Relaxed point defects in Si18C20N4Al5P (Pm)

Each is one defect in a periodic cell, named by the atoms that it adds and removes. Nearby atoms may have rearranged, and its site needn't be the most stable one. Unless it was free, the lattice is the bulk crystal's, which may come from another functional.

N in place of one Al atom (Al19C80N17P4Si72, charge -3, atomic moments summing to 0.6 μB), loosely relaxed in r2SCAN:
192
Lattice="10.6704 -6.1731 -0.0008 10.6704 6.1731 -0.0008 -0.0091 0 15.1187" pbc="T T T"
C 13.357 -1.548 1.835
C 5.391 -0.028 1.81
C 16.062 0.027 1.808
C 2.687 1.547 1.837
C 8.041 -4.624 1.87
C 5.366 -3.087 1.856
C 10.712 -3.087 1.886
C 8.04 -1.551 1.869
C 2.695 -1.538 1.885
C 0.034 0.003 1.887
C 10.704 -0.005 1.887
C 8.03 1.535 1.853
C 13.365 1.536 1.884
C 5.354 3.086 1.86
C 10.687 3.086 1.885
C 8.03 4.637 1.853
Si 9.821 -4.625 2.494
Si 7.138 -3.088 2.473
Si 12.514 -3.087 2.503
Si 4.483 -1.538 2.483
Si 9.821 -1.55 2.493
Si 15.148 -1.508 2.456
Si 1.832 0.026 2.536
Si 7.147 -0.001 2.468
Si 12.502 -0.027 2.535
Si 17.817 -0.001 2.467
Si 4.478 1.507 2.458
Si 9.798 1.533 2.499
Si 15.153 1.536 2.482
Si 7.126 3.086 2.51
Si 12.471 3.086 2.493
Si 9.798 4.638 2.499
N 15.063 -1.199 4.073
N 4.396 1.204 4.077
N 7.136 -3.088 4.245
N 7.18 -0.027 4.244
N 17.85 0.025 4.243
N 15.154 1.597 4.249
N 7.289 3.086 4.184
N 9.825 -4.612 4.267
N 12.525 -3.088 4.268
N 4.483 -1.597 4.25
N 9.825 -1.563 4.267
N 1.819 0.013 4.29
N 12.488 -0.014 4.289
N 9.812 1.516 4.267
N 12.452 3.086 4.258
N 9.813 4.655 4.267
Al 2.695 -1.528 4.946
Al 5.383 -0.019 4.917
Al 16.053 0.018 4.915
Al 13.365 1.526 4.945
Al 7.978 1.588 4.935
Al 10.66 3.086 4.949
Al 7.978 4.583 4.935
Al 8.044 -4.615 4.954
Al 5.351 -3.087 4.96
Al 10.761 -3.088 4.97
Al 8.044 -1.56 4.954
Al 0.07 0.013 4.965
Al 10.74 -0.015 4.964
Al 13.659 -1.729 5.086
Al 2.986 1.725 5.088
N 14.993 -3.088 5.76
C 7.972 -4.514 6.922
C 7.972 -1.661 6.922
C 0.073 -0.009 6.903
C 5.413 -0.019 6.865
C 10.743 0.007 6.903
C 16.084 0.016 6.863
C 7.95 1.658 6.919
C 13.308 1.658 6.923
C 7.951 4.512 6.919
C 13.308 4.512 6.923
C 13.249 -4.539 7.04
C 10.556 -3.088 6.974
C 15.751 -3.089 6.968
C 13.251 -1.639 7.039
C 10.548 3.085 6.954
C 15.898 3.085 6.959
P 8.838 -3.088 7.507
Si 6.199 -1.544 7.52
Si 16.836 -1.534 7.492
Al 3.552 -0.003 7.548
Al 8.882 0.011 7.529
Al 14.223 0.001 7.546
Al 19.553 -0.012 7.528
Si 6.165 1.531 7.494
Si 11.533 1.545 7.524
Si 16.869 1.542 7.519
P 8.816 3.085 7.498
P 14.17 3.085 7.502
Si 11.534 4.626 7.524
Si 11.507 -4.648 7.564
Si 11.508 -1.528 7.564
P 14.058 -3.089 7.652
C 8.857 -3.087 9.374
C 16.849 -1.551 9.422
C 6.197 -1.542 9.434
C 6.179 1.549 9.423
C 11.535 1.543 9.44
C 16.868 1.54 9.433
C 8.857 3.086 9.371
C 14.199 3.086 9.373
C 11.534 4.628 9.44
C 11.509 -4.635 9.475
C 14.16 -3.087 9.475
C 11.51 -1.54 9.475
C 3.53 -0.005 9.537
C 8.859 0.004 9.52
C 14.201 0.004 9.536
C 19.529 -0.005 9.519
Si 7.079 -3.087 10.036
Si 9.755 1.53 10.049
Si 7.07 3.086 10.029
Si 12.415 3.086 10.046
Si 9.755 4.642 10.049
Si 9.741 -4.648 10.065
Si 12.375 -3.087 10.093
Si 4.421 -1.531 10.054
Si 9.741 -1.526 10.064
Si 15.082 -1.525 10.072
Si 1.758 -0.002 10.074
Si 7.091 0.007 10.053
Si 12.428 0 10.073
Si 17.761 -0.008 10.052
Si 4.411 1.524 10.074
Si 15.092 1.53 10.053
C 7.114 -3.087 11.94
C 7.109 3.086 11.942
C 9.76 -4.619 11.97
C 12.431 -3.087 11.985
C 4.437 -1.56 11.964
C 9.76 -1.555 11.97
C 15.105 -1.554 11.974
C 1.753 -0.002 11.983
C 7.087 0.003 11.964
C 12.423 0.001 11.982
C 17.757 -0.004 11.963
C 4.435 1.554 11.975
C 9.77 1.557 11.964
C 15.107 1.56 11.963
C 12.447 3.086 11.959
C 9.77 4.616 11.963
Si 11.538 -4.631 12.586
Si 8.882 -3.087 12.584
Si 14.216 -3.087 12.59
Si 6.219 -1.55 12.563
Si 11.538 -1.543 12.586
Si 16.885 -1.549 12.574
Si 3.544 -0.004 12.569
Si 8.875 0.001 12.564
Si 14.215 0.003 12.568
Si 19.546 -0.002 12.563
Si 6.214 1.548 12.575
Si 11.548 1.546 12.583
Si 16.889 1.549 12.562
Si 8.882 3.086 12.58
Si 14.221 3.086 12.587
Si 11.548 4.626 12.583
C 16.91 1.554 14.449
C 11.557 -4.631 14.475
C 8.9 -3.087 14.479
C 14.228 -3.087 14.471
C 6.239 -1.554 14.45
C 11.557 -1.543 14.474
C 16.901 -1.547 14.461
C 3.563 -0.003 14.466
C 8.899 0 14.467
C 14.233 0.003 14.465
C 19.569 -0.001 14.466
C 6.23 1.546 14.462
C 11.562 1.546 14.485
C 8.893 3.086 14.475
C 14.228 3.086 14.483
C 11.562 4.626 14.485
Si 8.014 -4.629 15.087
Si 5.347 -3.087 15.083
Si 10.682 -3.087 15.104
Si 2.675 -1.539 15.105
Si 8.014 -1.545 15.087
Si 13.339 -1.545 15.089
Si 0.007 0.001 15.104
Si 5.355 -0.012 15.067
Si 10.677 -0.002 15.104
Si 16.026 0.01 15.065
Si 2.669 1.544 15.091
Si 8.006 1.54 15.092
Si 13.345 1.538 15.104
Si 5.34 3.086 15.104
Si 10.67 3.086 15.104
Si 8.006 4.632 15.091

N in place of one Si atom (Al20C80N17P4Si71, charge +1), loosely relaxed in r2SCAN:
192
Lattice="10.6704 -6.1731 -0.0008 10.6704 6.1731 -0.0008 -0.0091 0 15.1187" pbc="T T T"
C 8.005 -4.631 1.878
C 10.67 -3.089 1.874
C 2.669 -1.544 1.879
C 8.009 -1.548 1.884
C 13.339 -1.545 1.877
C 0.004 0.003 1.881
C 5.337 -0.001 1.89
C 10.674 -0.002 1.889
C 16.009 -0.001 1.883
C 2.666 1.541 1.877
C 8.004 1.543 1.885
C 13.339 1.543 1.879
C 5.327 3.081 1.885
C 10.667 3.093 1.887
C 16.004 3.084 1.877
C 8.007 4.63 1.888
Si 9.782 -4.63 2.483
Si 7.109 -3.089 2.479
Si 12.445 -3.089 2.476
Si 9.788 -1.552 2.494
Si 4.447 -1.547 2.485
Si 15.115 -1.544 2.485
Si 1.783 -0.001 2.487
Si 7.123 -0.003 2.49
Si 12.458 -0.001 2.487
Si 17.79 0 2.487
Si 4.435 1.538 2.497
Si 9.783 1.545 2.489
Si 15.116 1.542 2.484
Si 7.106 3.086 2.484
Si 12.445 3.086 2.48
Si 9.787 4.643 2.501
N 9.777 -4.626 4.262
N 7.096 -3.09 4.253
N 12.438 -3.088 4.252
N 9.798 -1.565 4.282
N 4.446 -1.549 4.261
N 15.113 -1.546 4.262
N 1.794 -0.005 4.267
N 7.137 -0.006 4.27
N 12.471 -0.001 4.265
N 17.8 0.001 4.263
N 4.414 1.534 4.288
N 9.783 1.548 4.268
N 15.115 1.541 4.26
N 7.09 3.086 4.26
N 12.433 3.086 4.253
N 9.794 4.664 4.295
Al 10.708 -6.121 5.005
Al 7.996 -4.618 4.965
Al 13.291 -4.622 4.995
Al 10.68 -3.118 4.981
Al 15.976 -3.094 4.966
Al 8.011 -1.569 4.965
Al 13.338 -1.555 4.966
Al 5.348 -0.008 4.963
Al 10.69 -0.002 4.962
Al 16.017 -0.002 4.96
Al 8 1.557 4.971
Al 13.338 1.557 4.964
Al 10.66 3.099 4.967
Al 15.991 3.081 4.964
Al 7.997 4.62 4.968
Al 13.34 4.61 4.963
C 7.983 -4.531 6.928
C 8.044 -1.69 6.925
C 13.322 -1.655 6.931
C 5.439 -0.008 6.89
C 10.781 -0.019 6.89
C 16.107 -0.009 6.886
C 7.989 1.663 6.931
C 13.326 1.662 6.924
C 7.993 4.523 6.929
C 13.332 4.515 6.925
C 10.88 -5.948 6.999
C 13.105 -4.542 7.02
C 10.695 -3.248 7.03
C 15.854 -3.133 6.957
C 10.575 3.144 6.959
C 15.915 3.078 6.957
Si 6.233 -1.564 7.539
Si 16.87 -1.548 7.54
Al 8.919 -0.003 7.548
Al 14.25 0.005 7.546
Si 6.214 1.533 7.544
Si 16.882 1.532 7.539
Si 11.563 1.553 7.539
P 8.852 3.095 7.525
P 14.193 3.085 7.519
N 11.56 -4.599 7.583
P 8.87 -3.148 7.552
P 14.126 -3.084 7.558
Si 11.579 -1.556 7.564
Al 3.556 -0.008 7.56
Al 19.597 0.025 7.563
Si 11.593 4.694 7.572
C 11.552 -4.624 9.236
C 8.876 -3.097 9.385
C 14.208 -3.083 9.389
C 16.878 -1.55 9.441
C 6.223 -1.547 9.441
C 11.548 -1.531 9.448
C 6.215 1.539 9.445
C 11.549 1.546 9.44
C 16.884 1.536 9.441
C 8.879 3.087 9.379
C 14.216 3.086 9.376
C 3.562 -0.001 9.524
C 8.883 -0.001 9.525
C 14.216 0.001 9.525
C 19.546 -0.012 9.526
C 11.554 4.631 9.451
Si 9.765 -4.654 10.012
Si 12.425 -3.075 10.013
Si 1.791 -0.004 10.021
Si 7.087 -3.094 10.055
Si 4.444 -1.535 10.057
Si 9.768 -1.526 10.059
Si 15.105 -1.523 10.064
Si 7.116 -0.002 10.071
Si 12.451 0.009 10.074
Si 17.777 -0.006 10.069
Si 4.443 1.528 10.062
Si 9.771 1.529 10.06
Si 15.107 1.527 10.06
Si 7.092 3.083 10.053
Si 12.434 3.084 10.052
Si 9.771 4.639 10.061
C 9.793 -4.619 11.931
C 12.439 -3.101 11.926
C 1.752 0.017 11.942
C 7.115 -3.09 11.959
C 4.44 -1.557 11.966
C 9.771 -1.555 11.962
C 15.108 -1.556 11.97
C 7.094 -0.001 11.979
C 12.428 0.002 11.979
C 17.763 -0.003 11.976
C 4.442 1.557 11.965
C 9.774 1.557 11.969
C 15.109 1.556 11.968
C 7.115 3.085 11.961
C 12.452 3.087 11.958
C 9.774 4.612 11.964
Si 11.551 -4.628 12.569
Si 8.89 -3.088 12.569
Si 14.219 -3.09 12.571
Si 6.217 -1.546 12.579
Si 11.547 -1.547 12.565
Si 16.886 -1.549 12.581
Si 3.547 0.003 12.552
Si 8.881 0.001 12.566
Si 14.216 0.001 12.567
Si 19.555 -0.004 12.55
Si 6.217 1.545 12.579
Si 11.549 1.548 12.581
Si 16.885 1.544 12.577
Si 8.886 3.085 12.585
Si 14.223 3.086 12.583
Si 11.55 4.63 12.563
C 11.551 -4.628 14.472
C 8.884 -3.092 14.473
C 14.212 -3.088 14.475
C 6.217 -1.547 14.485
C 11.552 -1.549 14.472
C 16.887 -1.548 14.486
C 3.547 -0.001 14.468
C 8.886 -0.001 14.477
C 14.22 0 14.477
C 19.558 0.002 14.466
C 6.216 1.545 14.484
C 11.55 1.547 14.486
C 16.887 1.544 14.481
C 8.882 3.086 14.486
C 14.217 3.086 14.483
C 11.554 4.632 14.472
Si 7.996 -4.632 15.085
Si 10.661 -3.088 15.084
Si 2.659 -1.542 15.086
Si 7.998 -1.545 15.088
Si 13.329 -1.544 15.085
Si -0.007 0 15.084
Si 5.327 0 15.089
Si 10.663 -0.002 15.089
Si 15.998 -0.001 15.089
Si 2.658 1.541 15.084
Si 7.995 1.542 15.093
Si 13.33 1.543 15.089
Si 5.322 3.083 15.092
Si 10.66 3.091 15.092
Si 15.996 3.085 15.09
Si 7.998 4.63 15.091

N in place of one Si atom (Al20C80N17P4Si71, charge +3), loosely relaxed in r2SCAN:
192
Lattice="10.6704 -6.1731 -0.0008 10.6704 6.1731 -0.0008 -0.0091 0 15.1187" pbc="T T T"
C 10.677 -6.166 1.887
C 8.001 -4.63 1.884
C 10.671 -3.092 1.878
C 8.013 -1.552 1.888
C 2.668 -1.541 1.886
C 13.34 -1.549 1.88
C 5.348 -0.008 1.872
C 10.677 -0.009 1.895
C 16.008 -0.001 1.885
C 2.675 1.542 1.885
C 8.012 1.542 1.882
C 13.339 1.542 1.884
C 5.341 3.09 1.865
C 10.669 3.093 1.892
C 16.001 3.085 1.88
C 8.014 4.633 1.891
Si 9.778 -4.627 2.479
Si 7.105 -3.087 2.478
Si 12.443 -3.088 2.474
Si 9.791 -1.557 2.499
Si 4.448 -1.543 2.477
Si 15.119 -1.546 2.477
Si 1.783 0 2.486
Si 7.133 -0.004 2.478
Si 12.46 -0.004 2.488
Si 17.788 -0.001 2.484
Si 4.469 1.541 2.45
Si 9.79 1.541 2.488
Si 15.116 1.541 2.483
Si 7.119 3.085 2.47
Si 12.447 3.085 2.48
Si 9.793 4.644 2.499
N 4.494 1.541 4.223
N 7.12 3.088 4.248
N 9.765 -4.622 4.267
N 7.089 -3.085 4.257
N 12.438 -3.098 4.264
N 9.804 -1.58 4.297
N 15.119 -1.552 4.26
N 4.445 -1.537 4.261
N 1.794 0.011 4.29
N 7.157 -0.007 4.262
N 12.476 -0.007 4.269
N 17.799 -0.001 4.267
N 9.798 1.544 4.273
N 15.115 1.542 4.263
N 12.439 3.09 4.257
N 9.808 4.674 4.305
Al 7.979 -4.612 4.947
Al 5.374 -0.002 4.921
Al 16.015 -0.002 4.948
Al 2.722 1.563 4.867
Al 5.346 3.088 4.932
Al 8.008 4.621 4.946
Al 10.691 -6.099 4.982
Al 10.677 -3.135 4.996
Al 8.011 -1.569 4.955
Al 13.343 -1.56 4.955
Al 10.697 -0.013 4.959
Al 8.018 1.555 4.957
Al 13.337 1.555 4.955
Al 10.668 3.096 4.962
Al 15.984 3.087 4.953
Al 13.342 4.614 4.951
C 3.095 1.641 6.8
C 7.965 -4.527 6.923
C 15.964 -3.094 6.936
C 8.02 -1.677 6.926
C 13.321 -1.691 6.93
C 10.789 -0.057 6.893
C 5.494 0.01 6.861
C 16.1 -0.004 6.884
C 8.017 1.658 6.925
C 13.315 1.657 6.921
C 8.006 4.515 6.918
C 13.312 4.535 6.923
C 10.893 -5.875 7.047
C 10.579 3.14 6.964
C 15.894 3.093 6.955
C 10.645 -3.327 7.086
P 14.264 -3.035 7.548
Si 16.896 -1.51 7.548
Al 14.235 0.003 7.55
Si 11.558 1.528 7.546
Si 16.842 1.539 7.546
P 8.861 3.087 7.537
P 14.169 3.077 7.528
P 8.797 -3.126 7.573
Si 6.221 -1.569 7.553
Si 11.581 -1.588 7.59
Al 3.617 -0.061 7.588
Al 8.927 -0.01 7.554
Al 19.458 0.011 7.594
Si 6.255 1.55 7.552
Si 11.573 4.661 7.623
N 11.118 -4.648 7.739
C 11.465 -4.637 9.205
C 8.847 -3.09 9.397
C 14.209 -3.095 9.371
C 6.199 -1.54 9.444
C 16.875 -1.547 9.44
C 6.209 1.539 9.441
C 11.538 1.536 9.443
C 16.871 1.539 9.442
C 8.871 3.085 9.384
C 14.2 3.085 9.378
C 11.533 -1.536 9.455
C 3.533 0.004 9.527
C 8.872 -0.003 9.525
C 14.205 -0.005 9.521
C 19.546 -0.013 9.527
C 11.536 4.616 9.474
Si 12.406 -3.072 9.994
Si 1.757 -0.018 10.032
Si 9.687 -4.641 10.082
Si 7.054 -3.085 10.077
Si 4.42 -1.538 10.076
Si 9.752 -1.52 10.076
Si 15.095 -1.52 10.075
Si 7.108 -0.001 10.08
Si 12.441 0.006 10.085
Si 17.751 -0.003 10.089
Si 4.438 1.526 10.068
Si 9.762 1.522 10.071
Si 15.089 1.523 10.071
Si 7.086 3.081 10.061
Si 12.422 3.066 10.071
Si 9.755 4.624 10.087
C 12.43 -3.112 11.908
C 1.735 0.016 11.941
C 9.769 -4.62 11.96
C 7.1 -3.089 11.966
C 4.427 -1.559 11.97
C 9.761 -1.558 11.969
C 15.1 -1.559 11.969
C 7.086 -0.003 11.979
C 12.42 -0.003 11.982
C 17.756 -0.002 11.98
C 4.435 1.553 11.961
C 9.766 1.554 11.972
C 15.099 1.554 11.971
C 7.108 3.084 11.96
C 12.442 3.082 11.966
C 9.762 4.611 11.975
Si 11.542 -4.629 12.578
Si 8.873 -3.08 12.589
Si 14.212 -3.096 12.569
Si 11.539 -1.553 12.567
Si 16.879 -1.554 12.585
Si 6.206 -1.544 12.587
Si 3.536 0.003 12.556
Si 8.872 0 12.575
Si 14.208 -0.002 12.576
Si 19.542 -0.012 12.575
Si 6.212 1.543 12.581
Si 11.54 1.542 12.592
Si 16.873 1.545 12.589
Si 8.877 3.079 12.595
Si 14.213 3.084 12.595
Si 11.54 4.625 12.575
C 11.548 -4.628 14.475
C 8.878 -3.092 14.482
C 14.208 -3.09 14.47
C 6.214 -1.551 14.483
C 11.55 -1.554 14.473
C 16.886 -1.545 14.482
C 3.542 -0.002 14.467
C 8.883 -0.004 14.48
C 14.216 -0.002 14.48
C 19.553 0.002 14.477
C 6.214 1.543 14.479
C 11.546 1.543 14.492
C 16.882 1.543 14.486
C 8.878 3.085 14.49
C 14.212 3.085 14.49
C 11.549 4.631 14.478
Si 10.657 -3.089 15.088
Si 2.656 -1.543 15.089
Si 7.995 -1.545 15.093
Si 13.327 -1.547 15.086
Si -0.009 0 15.089
Si 5.328 -0.004 15.079
Si 10.659 -0.007 15.092
Si 15.994 -0.002 15.091
Si 2.657 1.54 15.085
Si 7.994 1.539 15.092
Si 13.326 1.54 15.095
Si 18.66 1.541 15.092
Si 5.324 3.086 15.079
Si 10.656 3.088 15.096
Si 15.991 3.085 15.093
Si 7.995 4.628 15.094

N in place of one Si atom (Al20C80N17P4Si71, charge -1), loosely relaxed in r2SCAN:
192
Lattice="10.6704 -6.1731 -0.0008 10.6704 6.1731 -0.0008 -0.0091 0 15.1187" pbc="T T T"
C 8.008 -4.631 1.886
C 5.329 -3.084 1.884
C 10.68 -3.09 1.89
C 13.333 -1.557 1.892
C 2.664 -1.531 1.893
C 8.002 -1.546 1.878
C 0.017 0.001 1.895
C 5.33 0.01 1.895
C 10.674 -0.003 1.883
C 16.006 -0.006 1.89
C 8.002 1.542 1.879
C 13.339 1.543 1.878
C 5.323 3.074 1.891
C 10.667 3.086 1.877
C 8.003 4.629 1.878
C 13.338 -4.626 2.145
Si 9.794 -4.632 2.493
Si 7.107 -3.089 2.483
Si 12.462 -3.123 2.518
Si 9.785 -1.553 2.484
Si 15.109 -1.557 2.493
Si 4.44 -1.533 2.493
Si 1.807 0.036 2.527
Si 7.111 -0.002 2.487
Si 12.46 -0.01 2.486
Si 17.79 -0.001 2.489
Si 4.404 1.542 2.524
Si 9.781 1.541 2.483
Si 15.116 1.541 2.487
Si 7.098 3.085 2.478
Si 12.447 3.094 2.478
Si 9.786 4.637 2.484
N 9.779 -4.632 4.271
N 7.095 -3.09 4.256
N 12.398 -3.035 4.304
N 4.445 -1.546 4.271
N 9.77 -1.54 4.261
N 15.114 -1.546 4.271
N 1.77 -0.052 4.317
N 7.139 -0.006 4.264
N 12.467 0.008 4.262
N 17.802 -0.002 4.266
N 4.504 1.541 4.314
N 9.78 1.542 4.258
N 15.115 1.541 4.264
N 7.104 3.09 4.251
N 12.431 3.076 4.252
N 9.773 4.623 4.261
Al 13.336 -4.614 4.883
Al 8.002 -4.618 4.973
Al 10.648 -3.079 4.982
Al 7.999 -1.558 4.97
Al 13.328 -1.55 4.983
Al 5.359 -0.001 4.979
Al 10.684 -0.003 4.959
Al 16.018 -0.004 4.968
Al 7.999 1.556 4.964
Al 13.334 1.556 4.969
Al 5.331 3.084 4.983
Al 10.656 3.085 4.963
Al 15.989 3.085 4.972
Al 8.001 4.613 4.969
Al 13.331 4.606 4.982
Al 10.682 6.162 4.979
C 7.985 -4.516 6.935
C 13.323 -4.514 6.892
C 7.987 -1.664 6.932
C 13.326 -1.653 6.939
C 0.098 -0.005 6.903
C 5.451 -0.009 6.901
C 10.778 -0.002 6.886
C 16.117 -0.001 6.896
C 7.99 1.657 6.924
C 13.324 1.655 6.931
C 7.987 4.511 6.93
C 13.324 4.503 6.937
C 10.566 -3.087 6.968
C 15.913 -3.084 6.969
C 10.573 3.082 6.957
C 15.909 3.082 6.968
Si 11.557 -4.632 7.52
P 8.851 -3.089 7.524
P 14.184 -3.092 7.504
Si 6.22 -1.548 7.545
Si 11.553 -1.544 7.534
Si 16.889 -1.546 7.543
Al 3.576 0.003 7.525
Al 8.914 -0.002 7.541
Al 14.251 -0.001 7.549
Al 19.581 -0.003 7.549
Si 6.22 1.54 7.536
Si 11.553 1.54 7.535
Si 16.888 1.541 7.545
P 8.852 3.084 7.516
P 14.187 3.081 7.524
Si 11.551 4.625 7.535
C 11.55 -4.634 9.427
C 8.875 -3.089 9.384
C 14.212 -3.092 9.364
C 6.216 -1.547 9.45
C 11.546 -1.541 9.437
C 16.886 -1.543 9.448
C 6.219 1.539 9.438
C 11.549 1.539 9.443
C 8.877 3.083 9.378
C 14.213 3.081 9.383
C 11.547 4.624 9.437
C 3.547 -0.004 9.509
C 8.881 -0.003 9.526
C 14.218 -0.001 9.531
C 19.549 -0.004 9.53
C 16.884 1.538 9.455
Si 12.425 -3.088 10.029
Si 1.776 -0.005 10.047
Si 4.438 1.525 10.037
Si 9.774 -4.648 10.054
Si 7.092 -3.089 10.062
Si 4.434 -1.53 10.054
Si 9.771 -1.531 10.058
Si 15.104 -1.534 10.054
Si 7.113 -0.003 10.07
Si 12.448 -0.003 10.068
Si 17.783 -0.004 10.08
Si 9.771 1.526 10.058
Si 15.105 1.525 10.069
Si 7.091 3.083 10.05
Si 12.426 3.084 10.05
Si 9.771 4.642 10.057
C 12.445 -3.082 11.924
C 1.754 -0.009 11.943
C 4.445 1.554 11.934
C 9.779 -4.618 11.965
C 7.115 -3.087 11.976
C 4.435 -1.553 11.964
C 9.773 -1.559 11.969
C 15.105 -1.565 11.965
C 7.093 -0.002 11.98
C 12.426 -0.002 11.979
C 17.764 -0.005 11.995
C 9.773 1.554 11.969
C 15.104 1.554 11.984
C 7.114 3.083 11.961
C 12.448 3.084 11.96
C 9.773 4.613 11.969
Si 11.575 -4.629 12.541
Si 14.208 -3.11 12.548
Si 3.533 0.019 12.53
Si 8.896 -3.093 12.588
Si 11.553 -1.554 12.57
Si 16.876 -1.556 12.582
Si 6.205 -1.541 12.582
Si 8.88 -0.004 12.566
Si 14.213 -0.014 12.569
Si 19.562 0.002 12.569
Si 6.208 1.544 12.571
Si 11.55 1.544 12.578
Si 16.884 1.543 12.59
Si 8.885 3.085 12.584
Si 14.219 3.096 12.587
Si 11.552 4.63 12.569
C 11.78 -4.628 14.432
C 14.102 -3.286 14.437
C 3.439 0.189 14.429
N 13.326 -4.629 14.461
C 8.921 -3.107 14.489
C 16.85 -1.573 14.487
C 6.18 -1.522 14.487
C 11.551 -1.549 14.477
C 8.885 -0.002 14.477
C 14.215 -0.045 14.481
C 19.596 0.017 14.481
C 6.213 1.544 14.478
C 11.549 1.543 14.482
C 16.885 1.544 14.494
C 8.88 3.084 14.484
C 14.211 3.127 14.488
C 11.55 4.626 14.477
Si 8.007 -4.632 15.098
Si 5.317 -3.077 15.099
Si 10.743 -3.114 15.109
Si 13.309 -1.63 15.107
Si 2.638 -1.462 15.107
Si 7.995 -1.543 15.093
Si 0.076 0.024 15.108
Si 10.665 -0.007 15.092
Si 15.991 -0.014 15.097
Si 5.264 0.058 15.108
Si 7.988 1.54 15.092
Si 13.326 1.541 15.092
Si 5.259 3.024 15.111
Si 10.661 3.089 15.093
Si 7.995 4.627 15.092
